Relaxed crystal structures

SiHCl3 (Pnma), relaxed in r2SCAN+D4:
{"group": "Pnma", "cell": {"a": 8.392, "b": 9.489, "c": 6.373}, "sites": [["Si", "4c", 0.0449, 0.25, 0.093], ["H", "4c", 0.3758, 0.25, 0.4624], ["Cl", "4c", 0.18, 0.25, 0.8288], ["Cl", "8d", 0.0964, 0.0755, 0.2651]]}

SiH2Cl2 (Cmc21), relaxed in r2SCAN+D4:
{"group": "Cmc2_1", "cell": {"a": 7.449, "b": 6.72, "c": 8.901}, "sites": [["Cl", "4a", 0, 0.2506, 0], ["Si", "4a", 0, 0.0465, 0.1718], ["Cl", "4a", 0, 0.7665, 0.0813], ["H", "8b", 0.1661, 0.074, 0.2586]]}

Si2H5Cl (Cmc21), relaxed in r2SCAN+D4:
{"group": "Cmc2_1", "cell": {"a": 8.434, "b": 6.641, "c": 9.525}, "sites": [["Cl", "4a", 0, 0.1995, 0], ["Si", "4a", 0, 0.0343, 0.1872], ["Si", "4a", 0, 0.6972, 0.1153], ["H", "8b", 0.1435, 0.0997, 0.2644], ["H", "4a", 0, 0.5563, 0.236], ["H", "8b", 0.1434, 0.6654, 1.0282]]}

Si5H6Cl8 (Cm), relaxed in r2SCAN+D4:
{"group": "Cm", "cell": {"a": 10.995, "b": 12.834, "c": 6.762, "beta": 111.36}, "sites": [["Si", "2a", 0, 0, 0], ["Cl", "2a", 0.9699, 0, 0.2973], ["Si", "4b", 0.1547, 0.1343, 0.0792], ["Cl", "4b", 0.3159, 0.1402, 0.3581], ["Cl", "4b", 0.0608, 0.2752, 0.0719], ["Cl", "4b", 0.2301, 0.1451, 0.8366], ["Cl", "2a", 0.675, 0, 0.4669], ["Si", "4b", 0.7137, 0.1449, 0.6631], ["H", "4b", 0.7215, 0.105, 0.8707], ["H", "4b", 0.834, 0.1814, 0.6407], ["H", "4b", 0.5915, 0.1965, 0.5345]]}

Si2H5Cl2 (P1), relaxed in r2SCAN+D4:
{"group": "P1", "cell": {"a": 7.909, "b": 7.545, "c": 6.107, "alpha": 76.64, "beta": 67.41, "gamma": 76.63}, "sites": [["Si", "1a", 0, 0, 0], ["Cl", "1a", 0.0137, 0.063, 0.3187], ["H", "1a", 0.1251, 0.8142, 1.0155], ["Cl", "1a", 0.3199, 0.1189, 0.7269], ["Si", "1a", 0.5048, 0.9842, 0.9106], ["H", "1a", 0.6907, 0.0045, 0.7332], ["H", "1a", 0.4554, 1.082, 1.1149], ["H", "1a", 0.4703, 0.7919, 0.9838], ["Cl", "1a", 1.0091, 0.5895, 0.7117], ["Si", "1a", 0.2843, 0.624, 0.5768], ["H", "1a", 0.2882, 0.8235, 0.5133], ["H", "1a", 0.3663, 0.538, 0.7643], ["H", "1a", 0.3763, 0.5303, 0.3635], ["Cl", "1a", 0.7147, 0.7468, 0.3232], ["Si", "1a", 0.834, 0.4641, 0.3291], ["H", "1a", 0.7583, 0.3982, 0.1821], ["H", "1a", 1.0349, 0.465, 0.2291], ["H", "1a", 0.7632, 0.3831, 0.585]]}

Si4H9Cl5 (P1), relaxed in r2SCAN+D4:
{"group": "P1", "cell": {"a": 9.814, "b": 7.099, "c": 7.258, "alpha": 84.84, "beta": 44.81, "gamma": 76.47}, "sites": [["Si", "1a", 0, 0, 0], ["Cl", "1a", 0.797, 0.0908, 0.4075], ["Cl", "1a", 0.1386, 0.7172, 0.9898], ["Cl", "1a", 0.2716, 0.165, 0.8937], ["Si", "1a", 0.3761, 0.0026, 1.046], ["H", "1a", 0.4777, 0.1298, 1.0406], ["H", "1a", 0.1977, -0.0256, 0.316], ["H", "1a", 0.5115, 0.819, 0.872], ["Cl", "1a", -0.1018, 0.4382, 0.6096], ["Si", "1a", 0.1302, 0.5188, 0.5101], ["H", "1a", 0.2923, 0.5118, 0.2208], ["H", "1a", 0.0554, 0.7182, 0.6371], ["H", "1a", 0.1995, 0.3772, 0.6056], ["Cl", "1a", 0.5884, 0.8144, 0.2584], ["Si", "1a", 0.6579, 0.5311, 0.3213], ["H", "1a", 0.5431, 0.4197, 0.3323], ["H", "1a", 0.8742, 0.4561, 0.0938], ["H", "1a", 0.601, 0.5458, 0.5702]]}

Si4H9Cl5 (P1), relaxed in r2SCAN+D4:
{"group": "P1", "cell": {"a": 7.783, "b": 10.003, "c": 4.579, "alpha": 86.28, "beta": 74.38, "gamma": 102.28}, "sites": [["Si", "1a", 0, 0, 0], ["Cl", "1a", 0.2083, -0.018, 0.6032], ["Cl", "1a", 0.9048, 0.1606, 0.8166], ["Cl", "1a", 0.7408, 0.7945, 0.8596], ["Si", "1a", 0.5317, 0.8734, 0.7496], ["H", "1a", 0.424, 0.7547, 0.65], ["H", "1a", 0.6245, 0.9885, 0.5021], ["H", "1a", 0.4323, 0.9153, 0.0366], ["Cl", "1a", 0.4477, 0.271, -0.0905], ["Si", "1a", 0.298, 0.419, 0.0146], ["H", "1a", 0.4183, 0.5352, 0.101], ["H", "1a", 0.2497, 0.4613, 0.7381], ["H", "1a", 0.135, 0.3527, 0.2711], ["Cl", "1a", 0.0423, 0.6432, 0.1974], ["Si", "1a", 0.8098, 0.4967, 0.4583], ["H", "1a", 0.806, 0.369, 0.314], ["H", "1a", 0.8298, 0.4795, 0.7685], ["H", "1a", 0.6499, 0.5531, 0.4523]]}

Si2H5Cl2 (P1), relaxed in r2SCAN+D4:
{"group": "P1", "cell": {"a": 7.989, "b": 9.951, "c": 4.615, "alpha": 91.16, "beta": 72.61, "gamma": 105.97}, "sites": [["Si", "1a", 0, 0, 0], ["Cl", "1a", 0.1996, -0.0393, 0.6099], ["Cl", "1a", 0.9094, 0.1472, 0.805], ["Cl", "1a", 0.717, 0.7764, 0.8504], ["Si", "1a", 0.5241, 0.858, 0.7477], ["H", "1a", 0.3977, 0.7353, 0.6674], ["H", "1a", 0.6224, 0.963, 0.4892], ["H", "1a", 0.4378, 0.9183, 0.0276], ["Cl", "1a", 0.3264, 0.2603, 0.0465], ["Si", "1a", 0.2095, 0.4236, 0.0801], ["H", "1a", 0.3357, 0.5468, 0.1608], ["H", "1a", 0.1852, 0.4515, 0.7847], ["H", "1a", 0.0335, 0.3797, 0.3234], ["H", "1a", -0.1278, 0.5733, 0.2185], ["Si", "1a", 0.7171, 0.4682, 0.4334], ["H", "1a", 0.6921, 0.3296, 0.3035], ["H", "1a", 0.757, 0.4601, 0.7248], ["H", "1a", 0.5492, 0.5137, 0.4846]]}

Si2H5Cl2 (P1), relaxed in r2SCAN+D4:
{"group": "P1", "cell": {"a": 7.616, "b": 9.787, "c": 4.561, "alpha": 87.79, "beta": 74.01, "gamma": 99.4}, "sites": [["Si", "1a", 0, 0, 0], ["Cl", "1a", 0.2273, -0.0035, 0.6033], ["Cl", "1a", 0.8718, 0.147, 0.8215], ["Cl", "1a", 0.7688, 0.7802, 0.8405], ["Si", "1a", 0.5491, 0.8589, 0.735], ["H", "1a", 0.4422, 0.7375, 0.6415], ["H", "1a", 0.6356, 0.9685, 0.4827], ["H", "1a", 0.4499, 0.9096, 0.0224], ["H", "1a", 0.5261, 0.281, -0.3144], ["Si", "1a", 0.378, 0.351, -0.1329], ["H", "1a", 0.4631, 0.4644, 0.018], ["H", "1a", 0.2817, 0.4081, 0.6625], ["H", "1a", 0.2432, 0.2477, 0.1039], ["Cl", "1a", 0.1013, 0.6415, 0.1976], ["Si", "1a", 0.8726, 0.4919, 0.415], ["H", "1a", 0.8957, 0.3625, 0.2654], ["H", "1a", 0.8659, 0.4739, 0.7407], ["H", "1a", 0.7058, 0.5417, 0.3796]]}

Si2H4Cl3 (P1), relaxed in r2SCAN+D4:
{"group": "P1", "cell": {"a": 7.783, "b": 10.064, "c": 5.179, "alpha": 91.97, "beta": 70.82, "gamma": 103.54}, "sites": [["Si", "1a", 0, 0, 0], ["Cl", "1a", 0.204, 0.9712, 0.6245], ["Cl", "1a", 0.9021, 0.158, 0.8682], ["Cl", "1a", 0.7298, 0.8046, 0.8876], ["Si", "1a", 0.5267, 0.8796, 0.7881], ["H", "1a", 0.3989, 0.7534, 0.7489], ["H", "1a", 0.6264, 0.9668, 0.5361], ["H", "1a", 0.4408, 0.9547, 0.0261], ["Cl", "1a", 0.3507, 0.2518, 1.0639], ["Si", "1a", 0.1924, 0.3963, 0.1455], ["Cl", "1a", 0.3264, 0.5569, 0.315], ["H", "1a", 0.1847, 0.4431, 0.8855], ["H", "1a", 0.0116, 0.3321, 0.3487], ["Cl", "1a", -0.1105, 0.6002, 0.257], ["Si", "1a", 0.6987, 0.4623, 0.5639], ["H", "1a", 0.6397, 0.3352, 0.4327], ["H", "1a", 0.7936, 0.44, 0.7573], ["H", "1a", 0.5411, 0.5258, 0.697]]}

Si4H11Cl3 (P1), relaxed in r2SCAN+D4:
{"group": "P1", "cell": {"a": 7.937, "b": 8.965, "c": 4.67, "alpha": 90.81, "beta": 72.21, "gamma": 110.43}, "sites": [["Si", "1a", 0, 0, 0], ["Cl", "1a", 0.2163, -0.0257, 0.6117], ["Cl", "1a", 0.9217, 0.1643, 0.7941], ["Cl", "1a", 0.6945, 0.7244, 0.8188], ["Si", "1a", 0.5036, 0.8159, 0.7342], ["H", "1a", 0.3709, 0.6831, 0.6309], ["H", "1a", 0.6149, 0.9519, 0.4982], ["H", "1a", 0.4098, 0.8635, 0.0254], ["H", "1a", 0.5187, 0.2057, -0.0438], ["Si", "1a", 0.3873, 0.2939, 0.0158], ["H", "1a", 0.4041, 0.3956, 0.2643], ["H", "1a", 0.1207, 0.4615, 1.1564], ["H", "1a", 0.186, 0.1688, 0.1211], ["H", "1a", 0.0044, 0.6779, 0.1774], ["Si", "1a", 0.9741, 0.5235, 0.3337], ["H", "1a", 0.7832, 0.4066, 0.358], ["H", "1a", 0.9916, 0.5481, 0.6391], ["H", "1a", 0.4047, 0.3841, 0.7401]]}

Si2H6Cl (P1), relaxed in r2SCAN+D4:
{"group": "P1", "cell": {"a": 7.383, "b": 8.659, "c": 5.323, "alpha": 91.84, "beta": 61.45, "gamma": 112.42}, "sites": [["Si", "1a", 0, 0, 0], ["Cl", "1a", 0.293, 1.0802, 0.566], ["H", "1a", 0.9099, 0.1217, 0.956], ["Cl", "1a", 0.6915, 0.7764, 0.837], ["Si", "1a", 0.5508, 0.9091, 0.7153], ["H", "1a", 0.4647, 0.8029, 0.5413], ["H", "1a", 0.7365, 1.077, 0.5488], ["H", "1a", 0.3721, 0.9222, -0.0076], ["H", "1a", 0.5416, 0.353, 0.9286], ["Si", "1a", 0.314, 0.353, 0.0625], ["H", "1a", 0.2491, 0.4186, 0.3378], ["H", "1a", 0.2881, 0.4383, -0.1459], ["H", "1a", 0.1495, 0.1634, 0.1489], ["H", "1a", 0.0286, 0.6313, 0.3098], ["Si", "1a", 0.8791, 0.538, 0.1935], ["H", "1a", 0.824, 0.3542, 0.247], ["H", "1a", 0.998, 0.5989, 0.8752], ["H", "1a", 0.666, 0.5617, 0.3398]]}
